Relaxed structures: P-3m1 Hf2N2S(01-11) on P42/nmc ZrO2(001)

2 cells of Hf2N2S(01-11) on 4 of ZrO2(001), with [2-1-10] along [100]; the film is strained by +1.3% and +0.7% in the plane and −0.7% along its normal. The learned potential PET-MAD placed the film on the substrate, for up to three pairs of terminations. DFT then relaxed up to 6 Å on each side of the interface, with the rest of the substrate held and the rest of the film rigid, and the same atoms of each slab alone.

The interface (32 Hf, 32 N, 56 O, 16 S and 28 Zr atoms), relaxed in r2SCAN+rVV10:
164
Lattice="3.5958 0 0 0 14.3834 0 0 0 53.76" pbc="T T F"
O 1.779 0.008 7.016
O 1.779 3.603 7.016
O 1.779 7.199 7.016
O 1.779 10.795 7.016
Zr 1.781 1.804 7.963
Zr 1.781 5.4 7.963
Zr 1.781 8.995 7.963
Zr 1.781 12.591 7.963
O 3.58 1.808 8.901
O 3.58 5.404 8.901
O 3.58 9 8.901
O 3.58 12.596 8.901
O 1.781 0.009 9.633
O 1.781 3.605 9.633
O 1.781 7.201 9.633
O 1.781 10.796 9.633
Zr 3.577 0.001 10.603
Zr 3.577 3.597 10.603
Zr 3.577 7.193 10.603
Zr 3.577 10.789 10.603
O 3.589 1.799 11.608
O 3.589 5.395 11.608
O 3.589 8.991 11.608
O 3.589 12.587 11.608
O 1.796 0 12.213
O 1.796 3.596 12.213
O 1.796 7.192 12.213
O 1.796 10.788 12.213
Zr 1.798 1.798 13.223
Zr 1.798 5.394 13.223
Zr 1.798 8.99 13.223
Zr 1.798 12.585 13.223
O 0 1.798 14.264
O 0 5.394 14.264
O 0 8.99 14.264
O 0 12.585 14.264
O 1.798 0 14.782
O 1.798 3.596 14.782
O 1.798 7.192 14.782
O 1.798 10.787 14.782
Zr 0 0 15.823
Zr 0 3.596 15.823
Zr 0 7.192 15.823
Zr 0 10.787 15.823
O 0 1.798 16.864
O 0 5.394 16.864
O 0 8.99 16.864
O 0 12.585 16.864
O 1.798 0 17.383
O 1.798 3.596 17.383
O 1.798 7.192 17.383
O 1.798 10.787 17.383
Zr 1.798 1.798 18.424
Zr 1.798 5.394 18.424
Zr 1.798 8.99 18.424
Zr 1.798 12.585 18.424
O 0.001 5.415 19.441
O 0.002 9.011 19.442
O 0.001 12.59 19.428
O 3.589 1.8 19.455
O 1.792 0.016 20.023
O 1.752 3.603 20.024
O 1.787 7.217 20.02
O 1.766 10.801 20.035
Zr 0.024 0.019 21.015
Zr 0.024 7.207 21.007
Zr 3.589 10.799 21.012
Zr 3.526 3.624 21.066
O 3.204 5.443 21.948
O 3.302 12.627 21.937
O 3.165 8.971 21.976
O 3.4 1.794 22.051
O 1.69 3.576 22.699
O 1.082 10.754 22.848
O 1.492 14.371 22.822
O 1.201 7.203 22.894
Zr 1.868 1.822 23.651
Zr 1.975 5.453 23.756
Zr 0.74 9.018 23.756
Zr 0.785 12.647 23.798
O 0.203 4.782 24.471
O 2.558 12.014 24.504
O 0.071 1.522 24.682
O 2.562 8.711 24.716
N 2.08 6.261 25.781
N 0.668 13.48 25.807
S 2.087 3.153 26.541
Hf 0.301 5.391 26.51
S 0.63 10.334 26.538
Hf 2.443 12.614 26.534
Hf 0.487 1.007 26.74
Hf 2.229 8.175 26.759
N 2.354 0.178 27.491
N 0.379 7.346 27.48
N 0.385 4.849 28.569
N 2.333 12.046 28.574
Hf 2.192 3.998 29.273
Hf 0.526 11.194 29.277
S 0.471 1.817 29.391
S 2.251 9.004 29.386
Hf 0.402 6.806 29.516
Hf 2.318 14.01 29.521
N 2.2 5.962 30.225
N 0.52 13.157 30.227
N 2.256 3.504 31.323
N 0.458 10.696 31.323
Hf 0.458 2.635 32.044
Hf 2.256 9.827 32.044
S 2.258 0.45 32.154
S 0.46 7.641 32.154
Hf 2.259 5.458 32.265
Hf 0.461 12.65 32.265
N 0.46 4.589 32.985
N 2.258 11.781 32.985
N 0.458 2.141 34.089
N 2.256 9.332 34.089
Hf 2.256 1.272 34.809
Hf 0.458 8.464 34.809
S 2.258 6.278 34.919
S 0.46 13.47 34.919
Hf 0.461 4.095 35.03
Hf 2.259 11.287 35.03
N 2.258 3.225 35.75
N 0.46 10.417 35.75
N 2.256 0.777 36.854
N 0.458 7.969 36.854
Hf 2.256 7.1 37.574
Hf 0.458 14.292 37.574
S 0.46 4.915 37.684
S 2.258 12.106 37.684
Hf 2.259 2.732 37.795
Hf 0.461 9.923 37.795
N 0.46 1.862 38.515
N 2.258 9.054 38.515
N 2.256 6.606 39.619
N 0.458 13.797 39.619
Hf 0.458 5.737 40.339
Hf 2.256 12.929 40.339
S 2.258 3.551 40.449
S 0.46 10.743 40.449
Hf 0.461 1.368 40.56
Hf 2.259 8.56 40.56
N 2.258 0.499 41.28
N 0.46 7.691 41.28
N 0.457 5.25 42.381
N 2.255 12.442 42.381
Hf 2.255 4.395 43.035
Hf 0.457 11.587 43.035
S 0.461 2.163 43.172
S 2.259 9.355 43.172
Hf 2.257 0.01 43.373
Hf 0.459 7.202 43.373
N 2.256 6.317 44.083
N 0.458 13.509 44.083
N 2.255 3.785 45.008
N 0.457 10.977 45.008
Hf 0.457 2.948 45.729
Hf 2.255 10.139 45.729
S 2.259 0.913 46.118
Hf 2.254 5.607 46.081
S 0.462 8.105 46.118
Hf 0.456 12.799 46.081
N 0.457 4.761 46.743
N 2.254 11.953 46.743

The strained slab of P-3m1 Hf2N2S(01-11) alone (32 Hf, 32 N and 16 S atoms), relaxed in r2SCAN+rVV10:
80
Lattice="3.5958 0 0 0 14.3834 0 0 0 34.56" pbc="T T F"
N 2.243 6.442 6.841
N 0.447 13.634 6.841
S 2.247 3.091 7.425
S 0.448 10.283 7.425
Hf 0.446 5.607 7.498
Hf 2.245 12.799 7.498
Hf 0.447 1.067 7.842
Hf 2.243 8.259 7.842
N 2.245 0.23 8.562
N 0.446 7.422 8.562
N 0.447 4.881 9.496
N 2.245 12.073 9.495
Hf 2.245 4.016 10.216
Hf 0.447 11.207 10.216
S 0.447 1.855 10.409
S 2.244 9.046 10.409
Hf 0.447 6.816 10.538
Hf 2.245 14.008 10.538
N 2.245 5.963 11.202
N 0.448 13.155 11.202
N 2.244 3.52 12.301
N 0.446 10.711 12.301
Hf 0.446 2.651 13.022
Hf 2.244 9.843 13.022
S 2.246 0.465 13.132
S 0.448 7.657 13.132
Hf 2.247 5.474 13.243
Hf 0.449 12.666 13.243
N 0.448 4.605 13.962
N 2.246 11.796 13.962
N 0.446 2.156 15.066
N 2.244 9.348 15.066
Hf 2.244 1.288 15.787
Hf 0.446 8.479 15.787
S 2.246 6.294 15.897
S 0.448 13.485 15.897
Hf 0.449 4.111 16.008
Hf 2.247 11.302 16.008
N 2.246 3.241 16.727
N 0.448 10.433 16.727
N 2.244 0.793 17.831
N 0.446 7.985 17.831
Hf 2.244 7.116 18.552
Hf 0.446 14.308 18.552
S 0.448 4.93 18.662
S 2.246 12.122 18.662
Hf 2.247 2.747 18.773
Hf 0.449 9.939 18.773
N 0.448 1.878 19.493
N 2.246 9.07 19.493
N 2.244 6.621 20.596
N 0.446 13.813 20.596
Hf 0.446 5.753 21.317
Hf 2.244 12.944 21.317
S 2.246 3.567 21.427
S 0.448 10.759 21.427
Hf 0.449 1.384 21.538
Hf 2.247 8.575 21.538
N 2.246 0.514 22.258
N 0.448 7.706 22.258
N 0.445 5.266 23.359
N 2.243 12.458 23.359
Hf 2.243 4.411 24.013
Hf 0.445 11.602 24.013
S 0.449 2.179 24.15
S 2.247 9.371 24.15
Hf 2.245 0.026 24.351
Hf 0.447 7.218 24.351
N 2.244 6.333 25.061
N 0.446 13.525 25.061
N 2.243 3.801 25.986
N 0.445 10.993 25.986
Hf 0.445 2.963 26.707
Hf 2.243 10.155 26.707
S 2.247 0.929 27.096
Hf 2.242 5.623 27.059
S 0.449 8.12 27.096
Hf 0.444 12.815 27.059
N 0.445 4.777 27.721
N 2.243 11.968 27.721
